Relaxed structures from a DFT study of these cases:
- tetrakis(dimethylamido)hafnium adsorbed on a full inhibitor layer of (dimethylamino)trimethylsilane (bound by SiMe3(NMe2) → SiC5H14N* + ½ H2; 2.0 per nm²), less one molecule per cell, on bare Mo(110)
- the reaction [C5H14NSi]* + Hf(NMe2)4 → NMe2* + [C5H14NSi]Hf(NMe2)3* (Hf(NMe2)4 = tetrakis(dimethylamido)hafnium) at a full inhibitor layer of (dimethylamino)trimethylsilane (bound by SiMe3(NMe2) → SiC5H14N* + ½ H2; 2.0 per nm²) on bare Mo(110)
- the reaction Hf(NMe2)4 → C8H23HfN4* + H* (by C-H scission; Hf(NMe2)4 = tetrakis(dimethylamido)hafnium) at a full inhibitor layer of (dimethylamino)trimethylsilane (bound by SiMe3(NMe2) → SiC5H14N* + ½ H2; 2.0 per nm²), less one molecule per cell, on bare Mo(110)
- the reaction Hf(NMe2)4 → Hf(NMe2)3* + NMe2* (Hf(NMe2)4 = tetrakis(dimethylamido)hafnium) at a full inhibitor layer of (dimethylamino)trimethylsilane (bound by SiMe3(NMe2) → SiC5H14N* + ½ H2; 2.0 per nm²) on bare Mo(110)
- the reaction Hf(NMe2)4 → C8H23HfN4* + H* (by C-H scission; Hf(NMe2)4 = tetrakis(dimethylamido)hafnium) at a full inhibitor layer of (dimethylamino)trimethylsilane (bound by SiMe3(NMe2) → SiC5H14N* + ½ H2; 2.0 per nm²) on bare Mo(110)
- tetrakis(dimethylamido)hafnium adsorbed on a full inhibitor layer of (dimethylamino)trimethylsilane (bound by SiMe3(NMe2) → SiC5H14N* + ½ H2; 2.0 per nm²) on bare Mo(110)

They can include metastable forms and reference structures, such as a clean host or a free molecule. Learned potentials proposed many of the starting structures, and made any amorphous part.

A slab (C15H42Mo88N3Si3), relaxed in r2SCAN+rVV10 with the first 44 atoms held:
151
Lattice="12.9631 0 0 -6.1003 11.8623 0 0 0 25" pbc="T T F"
Mo 6.482 0 6
Mo 9.15 0.539 6
Mo 11.819 1.078 6
Mo 1.525 1.618 6
Mo 4.194 2.157 6
Mo 6.863 2.696 6
Mo 9.532 3.235 6
Mo -0.762 3.774 6
Mo 1.906 4.314 6
Mo 4.575 4.853 6
Mo 7.244 5.392 6
Mo -3.05 5.931 6
Mo -0.381 6.47 6
Mo 2.288 7.01 6
Mo 4.957 7.549 6
Mo 7.625 8.088 6
Mo -2.669 8.627 6
Mo 0 9.166 6
Mo 2.669 9.706 6
Mo 5.338 10.245 6
Mo -4.957 10.784 6
Mo -2.288 11.323 6
Mo 0 0 8.223
Mo 2.669 0.539 8.223
Mo 5.338 1.078 8.223
Mo 8.007 1.618 8.223
Mo 10.676 2.157 8.223
Mo 0.381 2.696 8.223
Mo 3.05 3.235 8.223
Mo 5.719 3.774 8.223
Mo 8.388 4.314 8.223
Mo -1.906 4.853 8.223
Mo 0.763 5.392 8.223
Mo 3.431 5.931 8.223
Mo 6.1 6.47 8.223
Mo 8.769 7.01 8.223
Mo -1.525 7.549 8.223
Mo 1.144 8.088 8.223
Mo 3.813 8.627 8.223
Mo 6.482 9.166 8.223
Mo -3.813 9.706 8.223
Mo -1.144 10.245 8.223
Mo 1.525 10.784 8.223
Mo 4.194 11.323 8.223
Mo 6.482 0 10.45
Mo 9.146 0.553 10.432
Mo 1.917 4.293 10.433
Mo 4.575 4.857 10.444
Mo 7.642 8.078 10.444
Mo -2.686 8.644 10.43
Mo 11.808 1.086 10.465
Mo 1.526 1.622 10.452
Mo 4.176 2.129 10.487
Mo 6.859 2.698 10.45
Mo 9.547 3.253 10.483
Mo -0.769 3.793 10.47
Mo 7.244 5.388 10.464
Mo -3.04 5.932 10.487
Mo -0.4 6.453 10.461
Mo 2.287 7.011 10.455
Mo 4.97 7.549 10.466
Mo -0.004 9.165 10.466
Mo 2.678 9.711 10.461
Mo 5.337 10.239 10.454
Mo -4.943 10.802 10.483
Mo -2.281 11.318 10.474
Mo 0.041 0.007 12.568
Mo 5.378 1.102 12.596
Mo 8.012 1.593 12.572
Mo 10.707 2.115 12.585
Mo 0.403 2.637 12.607
Mo 3.086 3.282 12.602
Mo 5.707 3.754 12.589
Mo 8.372 4.309 12.588
Mo 0.752 5.43 12.577
Mo 3.416 5.938 12.582
Mo 6.084 6.46 12.598
Mo 8.75 7.02 12.576
Mo -1.524 7.513 12.598
Mo 1.203 8.166 12.588
Mo 6.449 9.193 12.628
Mo -3.832 9.676 12.582
Mo -1.135 10.236 12.56
Mo 1.53 10.791 12.584
Mo 4.218 11.283 12.628
Mo 3.81 8.612 12.666
Mo -1.89 4.86 12.84
Mo 2.688 0.545 12.876
C -0.635 6.178 14.349
C 1.986 2.385 14.392
C 4.792 9.663 14.397
H 0.484 6.033 14.542
H -0.76 7.311 14.508
H 0.937 2.796 14.576
H 5.919 9.637 14.593
H 4.551 10.76 14.614
H 2.629 3.28 14.666
H 8.315 3.75 14.818
H 10.051 2.134 14.917
H -3.214 9.54 14.934
H 6.058 6.275 15.032
H -1.171 10.707 15.063
N 10.353 4.212 15.186
H 8.64 5.468 15.242
N -3.075 11.627 15.21
H 4.98 0.596 15.329
H -4.763 10.355 15.296
H -1.251 2.601 15.371
C 8.928 4.438 15.446
C 10.661 2.821 15.539
H 2.498 7.156 15.462
C -3.7 10.339 15.529
C -1.656 11.543 15.59
H -0.153 0.345 15.763
Si 2.185 1.218 15.817
Si -1.481 5.449 15.819
H 4.465 5.979 15.765
H 1.818 8.751 15.771
H 7.454 8.088 15.931
C 5.47 6.343 15.982
H -3.106 7.306 16.038
Si 4.263 8.848 16.037
C 2.58 8.038 16.102
H 0.481 4.039 16.394
C 0.538 0.709 16.531
H 8.655 4.185 16.482
N 5.458 7.678 16.519
H 10.401 2.598 16.585
H -3.56 10.066 16.586
H 5.955 5.643 16.677
C -2.452 6.761 16.725
H -1.546 11.358 16.669
H 4.152 2.42 16.758
C 6.805 8.119 16.824
H 0.072 1.57 17.018
C -0.231 4.649 16.956
H 3.44 10.93 17.044
H 2.364 7.751 17.137
C 3.211 2.029 17.152
H -1.751 7.482 17.155
H 6.806 9.139 17.212
C 4.242 10.232 17.302
H 5.17 10.808 17.322
H -5.443 11.792 17.288
H 0.342 5.439 17.449
H -3.063 6.356 17.535
H 2.649 2.874 17.559
H 7.257 7.469 17.584
H -0.683 4.026 17.73
H 3.439 1.353 17.98
H 4.049 9.852 18.307

A slab (C18H52HfMo88N6Si2), relaxed in r2SCAN+rVV10 with the first 44 atoms held:
167
Lattice="12.9631 0 0 -6.1003 11.8623 0 0 0 25" pbc="T T F"
Mo 6.482 0 6
Mo 9.15 0.539 6
Mo 11.819 1.078 6
Mo 1.525 1.618 6
Mo 4.194 2.157 6
Mo 6.863 2.696 6
Mo 9.532 3.235 6
Mo -0.762 3.774 6
Mo 1.906 4.314 6
Mo 4.575 4.853 6
Mo 7.244 5.392 6
Mo -3.05 5.931 6
Mo -0.381 6.47 6
Mo 2.288 7.01 6
Mo 4.957 7.549 6
Mo 7.625 8.088 6
Mo -2.669 8.627 6
Mo 0 9.166 6
Mo 2.669 9.706 6
Mo 5.338 10.245 6
Mo -4.957 10.784 6
Mo -2.288 11.323 6
Mo 0 0 8.223
Mo 2.669 0.539 8.223
Mo 5.338 1.078 8.223
Mo 8.007 1.618 8.223
Mo 10.676 2.157 8.223
Mo 0.381 2.696 8.223
Mo 3.05 3.235 8.223
Mo 5.719 3.774 8.223
Mo 8.388 4.314 8.223
Mo -1.906 4.853 8.223
Mo 0.763 5.392 8.223
Mo 3.431 5.931 8.223
Mo 6.1 6.47 8.223
Mo 8.769 7.01 8.223
Mo -1.525 7.549 8.223
Mo 1.144 8.088 8.223
Mo 3.813 8.627 8.223
Mo 6.482 9.166 8.223
Mo -3.813 9.706 8.223
Mo -1.144 10.245 8.223
Mo 1.525 10.784 8.223
Mo 4.194 11.323 8.223
Mo 6.48 0.013 10.437
Mo 9.154 0.543 10.448
Mo 11.819 1.074 10.45
Mo -0.751 3.764 10.392
Mo 7.604 8.103 10.428
Mo -0.005 9.168 10.445
Mo 1.536 1.619 10.451
Mo 4.168 2.141 10.488
Mo 6.878 2.713 10.473
Mo 9.539 3.247 10.476
Mo 1.921 4.332 10.482
Mo 4.582 4.854 10.468
Mo 7.257 5.393 10.484
Mo 9.896 5.916 10.453
Mo -0.362 6.474 10.471
Mo 2.315 7.024 10.474
Mo 4.946 7.525 10.478
Mo -2.681 8.612 10.457
Mo 2.658 9.7 10.468
Mo 5.325 10.238 10.46
Mo -4.937 10.795 10.485
Mo -2.29 11.317 10.463
Mo 0.751 5.427 12.542
Mo -1.172 10.278 12.521
Mo 1.522 10.814 12.539
Mo 5.364 1.093 12.572
Mo 8.021 1.606 12.563
Mo 10.726 2.138 12.563
Mo 0.359 2.664 12.571
Mo 3.085 3.251 12.586
Mo 5.723 3.791 12.596
Mo -1.911 4.85 12.575
Mo 6.099 6.429 12.581
Mo 8.777 6.938 12.611
Mo -1.503 7.602 12.561
Mo 6.533 9.143 12.582
Mo -3.812 9.673 12.581
Mo 4.217 11.345 12.587
Mo 6.86 11.815 12.584
Mo 1.11 8.162 12.727
Mo 3.807 8.615 12.737
Mo 8.452 4.28 12.835
Mo 3.418 5.96 12.834
Mo 2.645 0.542 12.853
C 1.856 2.342 14.36
H -2.148 5.563 14.433
C 9.665 5.593 14.35
H 0.858 2.88 14.523
H 2.601 3.136 14.645
H 9.419 6.69 14.57
H 6.386 9.399 14.725
H 4.675 11.237 14.808
H 0.967 5.001 14.944
H -1.445 7.959 14.893
N 4.27 9.143 14.937
H 5.149 0.112 15.007
H 8.011 1.214 15.097
H 6.161 2.758 15.068
N 3.002 5.648 15.133
N 0.63 8.31 15.098
H -0.508 10.072 15.076
H -0.462 6.5 15.206
H 5.843 7.744 15.17
H -2.561 9.8 15.238
H 2.987 10.806 15.191
H 6.75 11.523 15.23
N 8.163 3.303 15.345
Hf 2.664 7.727 15.29
C 5.633 8.806 15.314
H 1.208 10.349 15.277
N -3.057 11.851 15.305
H 9.656 1.8 15.402
C -0.564 7.554 15.445
C 4.021 10.514 15.362
H 4.382 1.6 15.541
H 6.433 4.45 15.49
H -4.255 10.14 15.55
C 0.394 9.675 15.556
C 4.368 0.516 15.668
C 8.609 1.947 15.667
C 6.757 3.437 15.698
C 1.73 5.19 15.712
H 5.012 5.707 15.713
Si 1.803 1.155 15.778
H 4.285 4.102 15.789
C -3.238 10.474 15.77
H -1.604 3.473 15.938
Si 9.193 4.654 15.866
C 4.099 5.168 15.971
C 0.163 0.328 16.051
H 12.339 1.084 16.133
H 1.859 4.269 16.281
H 1.312 5.919 16.433
H 5.858 9.091 16.352
H 4.266 10.664 16.424
H 7.463 6.309 16.513
H -0.827 7.663 16.512
H 0.251 9.722 16.647
H 4.625 0.278 16.711
H 8.466 1.722 16.737
C 10.734 3.978 16.683
H 6.561 3.196 16.756
H -3.053 10.382 16.852
H 3.886 5.319 17.037
C 8.25 5.765 17.042
H -5.922 11.609 16.979
H -1.646 4.809 17.094
C 2.247 1.919 17.44
H 3.139 2.548 17.425
N 2.857 7.869 17.382
H 10.523 3.28 17.496
H 8.938 6.51 17.452
H 4.951 7.643 17.517
H 1.414 2.529 17.805
H 0.784 7.902 17.767
H 7.795 5.231 17.879
C 4.084 7.845 18.148
H 2.409 1.129 18.181
C 1.737 7.91 18.298
H 4.268 8.795 18.678
H 4.061 7.056 18.918
H 1.753 8.813 18.932
H 1.739 7.045 18.984

A slab (C18H52HfMo88N6Si2), relaxed in r2SCAN+rVV10 with the first 44 atoms held:
167
Lattice="12.9631 0 0 -6.1003 11.8623 0 0 0 25" pbc="T T F"
Mo 6.482 0 6
Mo 9.15 0.539 6
Mo 11.819 1.078 6
Mo 1.525 1.618 6
Mo 4.194 2.157 6
Mo 6.863 2.696 6
Mo 9.532 3.235 6
Mo -0.762 3.774 6
Mo 1.906 4.314 6
Mo 4.575 4.853 6
Mo 7.244 5.392 6
Mo -3.05 5.931 6
Mo -0.381 6.47 6
Mo 2.288 7.01 6
Mo 4.957 7.549 6
Mo 7.625 8.088 6
Mo -2.669 8.627 6
Mo 0 9.166 6
Mo 2.669 9.706 6
Mo 5.338 10.245 6
Mo -4.957 10.784 6
Mo -2.288 11.323 6
Mo 0 0 8.223
Mo 2.669 0.539 8.223
Mo 5.338 1.078 8.223
Mo 8.007 1.618 8.223
Mo 10.676 2.157 8.223
Mo 0.381 2.696 8.223
Mo 3.05 3.235 8.223
Mo 5.719 3.774 8.223
Mo 8.388 4.314 8.223
Mo -1.906 4.853 8.223
Mo 0.763 5.392 8.223
Mo 3.431 5.931 8.223
Mo 6.1 6.47 8.223
Mo 8.769 7.01 8.223
Mo -1.525 7.549 8.223
Mo 1.144 8.088 8.223
Mo 3.813 8.627 8.223
Mo 6.482 9.166 8.223
Mo -3.813 9.706 8.223
Mo -1.144 10.245 8.223
Mo 1.525 10.784 8.223
Mo 4.194 11.323 8.223
Mo 6.483 0.013 10.447
Mo 9.155 0.544 10.446
Mo -0.755 3.766 10.401
Mo 7.615 8.101 10.439
Mo -0.002 9.168 10.45
Mo 11.819 1.073 10.452
Mo 1.53 1.62 10.451
Mo 4.169 2.139 10.492
Mo 6.866 2.705 10.461
Mo 9.538 3.236 10.467
Mo 1.916 4.33 10.48
Mo 4.579 4.855 10.454
Mo 7.251 5.395 10.474
Mo 9.905 5.924 10.452
Mo -0.361 6.473 10.475
Mo 2.312 7.025 10.47
Mo 4.946 7.53 10.475
Mo -2.68 8.613 10.461
Mo 2.657 9.7 10.469
Mo 5.327 10.237 10.46
Mo -4.937 10.796 10.485
Mo -2.288 11.318 10.467
Mo 0.749 5.423 12.542
Mo -1.164 10.265 12.524
Mo 1.524 10.816 12.539
Mo 5.379 1.107 12.582
Mo 8.023 1.634 12.606
Mo 10.699 2.143 12.572
Mo 0.358 2.661 12.581
Mo 3.086 3.245 12.579
Mo 5.731 3.786 12.603
Mo -1.917 4.859 12.583
Mo 6.099 6.423 12.568
Mo 8.801 6.955 12.628
Mo -1.502 7.594 12.574
Mo 6.534 9.144 12.586
Mo -3.809 9.666 12.588
Mo 4.212 11.348 12.591
Mo 6.861 11.819 12.582
Mo 8.407 4.291 12.691
Mo 1.127 8.15 12.742
Mo 3.81 8.619 12.729
Mo 3.43 5.945 12.807
Mo 2.642 0.534 12.855
C 1.871 2.324 14.359
C 9.474 5.346 14.387
H 0.868 2.848 14.534
H -2.342 5.337 14.482
H 2.61 3.12 14.645
H 9.231 6.445 14.605
H 6.402 9.389 14.722
H 4.701 11.232 14.801
H -1.405 7.88 14.91
N 4.278 9.142 14.92
H 5.177 0.037 14.964
H 1.156 4.846 14.979
H 8.404 1.37 15.118
N 3.16 5.604 15.087
N 0.679 8.232 15.096
H -0.451 10.001 15.147
H 3 10.815 15.145
H -0.415 6.415 15.155
H 5.849 7.741 15.183
H -2.531 9.778 15.211
Hf 2.729 7.667 15.292
C 5.638 8.805 15.31
C 4.027 10.514 15.338
H 6.784 11.515 15.266
N -3.029 11.828 15.275
H 5.231 5.467 15.419
C -0.51 7.462 15.433
H 1.268 10.261 15.358
H 4.45 1.556 15.463
H 6.366 2.802 15.499
H -4.227 10.116 15.525
C 4.409 0.476 15.618
H 4.369 3.96 15.644
C 0.45 9.582 15.608
C 1.899 5.181 15.715
C -3.211 10.452 15.742
Si 1.848 1.14 15.782
C 4.302 5.042 15.81
H 9.922 1.87 15.871
C 8.844 1.815 16.037
C 0.207 0.323 16.081
H -1.48 3.723 16.094
Si 9.149 4.586 16.11
H 12.389 1.084 16.167
N 8.282 3.106 16.335
H 1.42 5.993 16.301
H 5.855 9.101 16.346
H 2.056 4.385 16.445
H 4.249 10.665 16.406
C 6.847 3.041 16.465
H 7.332 6.23 16.542
H -0.754 7.536 16.506
H 4.668 0.257 16.665
H 0.309 9.584 16.7
H 6.449 3.988 16.827
C -2.102 4.265 16.815
H -3.023 10.361 16.823
H 8.647 1.104 16.855
H 4.233 5.237 16.889
H -1.596 5.212 17.024
H -5.873 11.61 17.012
C 8.232 5.907 17.073
H 6.568 2.257 17.183
H 8.871 6.789 17.176
C 2.343 1.905 17.427
H 3.24 2.525 17.38
N 2.988 7.767 17.376
H 5.082 7.52 17.489
H 10.816 3.69 17.743
H 1.525 2.521 17.81
H 0.916 7.786 17.777
H 7.943 5.575 18.073
C 4.223 7.718 18.13
H 2.522 1.118 18.168
C 1.874 7.783 18.301
H 4.419 8.655 18.678
H 4.196 6.913 18.883
H 1.882 6.9 18.963
H 1.891 8.67 18.955

A slab (C10H28Mo88N2Si2), relaxed in r2SCAN+rVV10 with the first 44 atoms held:
130
Lattice="12.9631 0 0 -6.1003 11.8623 0 0 0 25" pbc="T T F"
Mo 6.482 0 6
Mo 9.15 0.539 6
Mo 11.819 1.078 6
Mo 1.525 1.618 6
Mo 4.194 2.157 6
Mo 6.863 2.696 6
Mo 9.532 3.235 6
Mo -0.762 3.774 6
Mo 1.906 4.314 6
Mo 4.575 4.853 6
Mo 7.244 5.392 6
Mo -3.05 5.931 6
Mo -0.381 6.47 6
Mo 2.288 7.01 6
Mo 4.957 7.549 6
Mo 7.625 8.088 6
Mo -2.669 8.627 6
Mo 0 9.166 6
Mo 2.669 9.706 6
Mo 5.338 10.245 6
Mo -4.957 10.784 6
Mo -2.288 11.323 6
Mo 0 0 8.223
Mo 2.669 0.539 8.223
Mo 5.338 1.078 8.223
Mo 8.007 1.618 8.223
Mo 10.676 2.157 8.223
Mo 0.381 2.696 8.223
Mo 3.05 3.235 8.223
Mo 5.719 3.774 8.223
Mo 8.388 4.314 8.223
Mo -1.906 4.853 8.223
Mo 0.763 5.392 8.223
Mo 3.431 5.931 8.223
Mo 6.1 6.47 8.223
Mo 8.769 7.01 8.223
Mo -1.525 7.549 8.223
Mo 1.144 8.088 8.223
Mo 3.813 8.627 8.223
Mo 6.482 9.166 8.223
Mo -3.813 9.706 8.223
Mo -1.144 10.245 8.223
Mo 1.525 10.784 8.223
Mo 4.194 11.323 8.223
Mo 6.476 0.008 10.441
Mo -0.758 3.764 10.411
Mo 4.584 4.852 10.449
Mo 7.613 8.109 10.424
Mo 9.145 0.54 10.459
Mo 11.818 1.075 10.464
Mo 1.531 1.619 10.462
Mo 4.17 2.136 10.481
Mo 6.878 2.715 10.478
Mo 9.536 3.243 10.484
Mo 1.907 4.313 10.466
Mo 7.259 5.392 10.478
Mo 9.897 5.91 10.461
Mo -0.383 6.467 10.47
Mo 2.298 7.01 10.455
Mo 4.965 7.543 10.454
Mo -2.679 8.619 10.465
Mo -0.007 9.168 10.455
Mo 2.669 9.707 10.461
Mo 5.33 10.247 10.45
Mo -4.936 10.8 10.492
Mo -2.295 11.317 10.462
Mo 5.348 1.069 12.56
Mo 8.026 1.598 12.59
Mo 10.709 2.136 12.578
Mo 0.361 2.669 12.597
Mo 3.076 3.28 12.603
Mo 5.705 3.794 12.592
Mo -1.921 4.847 12.603
Mo 0.767 5.424 12.568
Mo 3.413 5.947 12.603
Mo 6.099 6.485 12.577
Mo 8.772 6.961 12.615
Mo -1.461 7.596 12.578
Mo 1.158 8.097 12.62
Mo 3.808 8.627 12.602
Mo 6.478 9.149 12.585
Mo -3.816 9.667 12.595
Mo -1.131 10.252 12.561
Mo 1.534 10.768 12.578
Mo 4.197 11.298 12.603
Mo 6.822 11.807 12.591
Mo 2.666 0.535 12.849
Mo 8.409 4.316 12.846
C 1.899 2.393 14.372
C 9.667 5.642 14.358
H -2.166 5.545 14.531
H -3.468 6.76 14.54
H 0.888 2.9 14.563
H 2.604 3.221 14.685
H 7.385 1.565 14.826
H 5.687 3.23 14.846
H -3.071 9.555 15.015
N 7.744 3.621 15.174
H -1.184 10.971 15.151
N -3.189 11.653 15.196
H 4.737 0.858 15.347
H 9.071 1.966 15.289
H 6.065 4.917 15.324
H -4.723 10.19 15.259
H 12.651 0.008 15.391
C 8.026 2.213 15.467
C 6.333 3.875 15.484
C -3.677 10.311 15.545
C -1.786 11.752 15.632
Si 1.902 1.155 15.755
Si 8.912 4.814 15.828
H 10.848 3.312 16.131
C 0.198 0.55 16.194
H 7.354 6.692 16.249
H -0.431 1.411 16.442
H 7.761 1.949 16.502
H 6.091 3.594 16.521
H -3.572 10.107 16.62
H -1.7 11.63 16.721
C 10.23 3.921 16.797
C 8 6.063 16.869
H 3.647 2.36 17.077
H -5.864 11.761 17.072
C 2.672 1.913 17.284
H -2.077 4.66 17.267
H 8.732 6.718 17.35
H 9.825 3.279 17.582
H 2.021 2.71 17.652
H 7.39 5.612 17.654
H 2.795 1.188 18.093

A slab (C18H52HfMo88N6Si2), relaxed in r2SCAN+rVV10 with the first 44 atoms held:
167
Lattice="12.9631 0 0 -6.1003 11.8623 0 0 0 25" pbc="T T F"
Mo 6.482 0 6
Mo 9.15 0.539 6
Mo 11.819 1.078 6
Mo 1.525 1.618 6
Mo 4.194 2.157 6
Mo 6.863 2.696 6
Mo 9.532 3.235 6
Mo -0.762 3.774 6
Mo 1.906 4.314 6
Mo 4.575 4.853 6
Mo 7.244 5.392 6
Mo -3.05 5.931 6
Mo -0.381 6.47 6
Mo 2.288 7.01 6
Mo 4.957 7.549 6
Mo 7.625 8.088 6
Mo -2.669 8.627 6
Mo 0 9.166 6
Mo 2.669 9.706 6
Mo 5.338 10.245 6
Mo -4.957 10.784 6
Mo -2.288 11.323 6
Mo 0 0 8.223
Mo 2.669 0.539 8.223
Mo 5.338 1.078 8.223
Mo 8.007 1.618 8.223
Mo 10.676 2.157 8.223
Mo 0.381 2.696 8.223
Mo 3.05 3.235 8.223
Mo 5.719 3.774 8.223
Mo 8.388 4.314 8.223
Mo -1.906 4.853 8.223
Mo 0.763 5.392 8.223
Mo 3.431 5.931 8.223
Mo 6.1 6.47 8.223
Mo 8.769 7.01 8.223
Mo -1.525 7.549 8.223
Mo 1.144 8.088 8.223
Mo 3.813 8.627 8.223
Mo 6.482 9.166 8.223
Mo -3.813 9.706 8.223
Mo -1.144 10.245 8.223
Mo 1.525 10.784 8.223
Mo 4.194 11.323 8.223
Mo -0.749 3.764 10.398
Mo 4.563 4.839 10.446
Mo 4.966 7.555 10.446
Mo 7.611 8.098 10.429
Mo -2.282 11.319 10.448
Mo 6.47 0.006 10.456
Mo 9.134 0.52 10.463
Mo 11.808 1.075 10.459
Mo 1.526 1.621 10.471
Mo 4.181 2.138 10.466
Mo 6.862 2.708 10.455
Mo 9.531 3.237 10.458
Mo 1.896 4.305 10.467
Mo 7.244 5.397 10.476
Mo 9.893 5.927 10.451
Mo -0.364 6.482 10.475
Mo 2.304 7.037 10.462
Mo -2.674 8.614 10.468
Mo 0.017 9.189 10.474
Mo 2.667 9.714 10.501
Mo 5.326 10.221 10.455
Mo -4.954 10.789 10.463
Mo 7.954 1.664 12.544
Mo -1.94 4.834 12.538
Mo 0.766 5.409 12.539
Mo 6.151 6.432 12.544
Mo 12.935 0.02 12.562
Mo 5.314 1.086 12.59
Mo 10.724 2.234 12.552
Mo 3.013 3.283 12.645
Mo 5.693 3.758 12.581
Mo 3.44 5.906 12.553
Mo 8.821 6.943 12.633
Mo -1.533 7.6 12.595
Mo 6.544 9.158 12.582
Mo -3.795 9.698 12.574
Mo -1.12 10.227 12.571
Mo 2.659 0.494 12.698
Mo 0.411 2.664 12.665
Mo 3.878 8.544 12.698
Mo 4.197 11.338 12.732
Mo 8.323 4.254 12.782
Mo 1.155 8.122 12.811
Mo 1.479 10.772 12.766
H 9.534 1.139 13.474
C -2.629 6.336 14.283
H -1.942 5.396 14.403
C 1.551 3.097 14.598
H 2.621 3.467 14.703
H -1.94 7.111 14.697
H 6.624 8.559 14.751
N 4.509 8.435 14.916
H 5.758 10.127 14.92
N 2.096 11.221 14.891
C 3.563 11.414 14.918
H 4.753 0.094 15.04
H -0.049 5.94 15.023
H 5.212 6.426 14.987
N 2.678 0.428 15.137
H 0.994 3.925 15.055
N 0.866 7.855 15.124
H 12.354 0.416 15.176
H 1.706 5.929 15.227
C 5.764 9.085 15.241
H 4.302 1.791 15.304
H 8.81 2.222 15.306
H 10.298 3.161 15.32
N 8.499 4.292 15.265
Hf 2.559 9.196 15.275
H -2.981 10.23 15.252
H -4.709 10.617 15.324
H 9.937 0.507 15.37
H 7.007 1.04 15.394
H 3.532 6.625 15.418
H 6.7 3.23 15.532
C 0.793 6.455 15.516
C 4.514 7.104 15.513
C 4.052 0.759 15.567
H 6.516 4.977 15.554
H -1.181 8.332 15.589
H -0.095 9.681 15.561
C 9.277 3.116 15.71
H 4.04 10.706 15.652
C -3.72 10.939 15.653
Si 1.507 1.661 15.758
Si 9.328 5.821 15.754
C -0.157 8.626 15.846
C 7.415 0.136 15.861
C 7.158 4.162 15.875
H 7.189 7.06 15.968
C -0.165 0.887 16.06
H 0.467 11.422 16.238
H 5.986 9.04 16.318
H -0.851 1.69 16.354
H 8.569 8.059 16.386
C 8.145 7.055 16.478
H 4.182 0.616 16.649
H 0.644 6.334 16.598
H 4.784 7.146 16.578
H 8.029 0.423 16.719
H 9.302 3.041 16.807
H -1.616 4.766 16.845
H -3.668 10.91 16.753
H 12.832 0.16 16.877
H -0.028 8.53 16.932
H 7.218 4.146 16.975
C -2.429 5.429 17.148
H 3.038 2.756 17.428
N 2.689 9.099 17.373
C 2.096 2.205 17.464
H -1.979 6.37 17.482
H 7.976 6.847 17.538
H 2.217 7.055 17.587
H 3.444 11.053 17.656
H 1.343 2.875 17.892
H 10.037 4.985 18.015
H 2.216 1.371 18.161
C 2.424 7.937 18.193
C 3.142 10.177 18.231
H 3.286 7.694 18.835
H 4.009 9.868 18.839
H 1.565 8.087 18.87
H 2.359 10.498 18.939
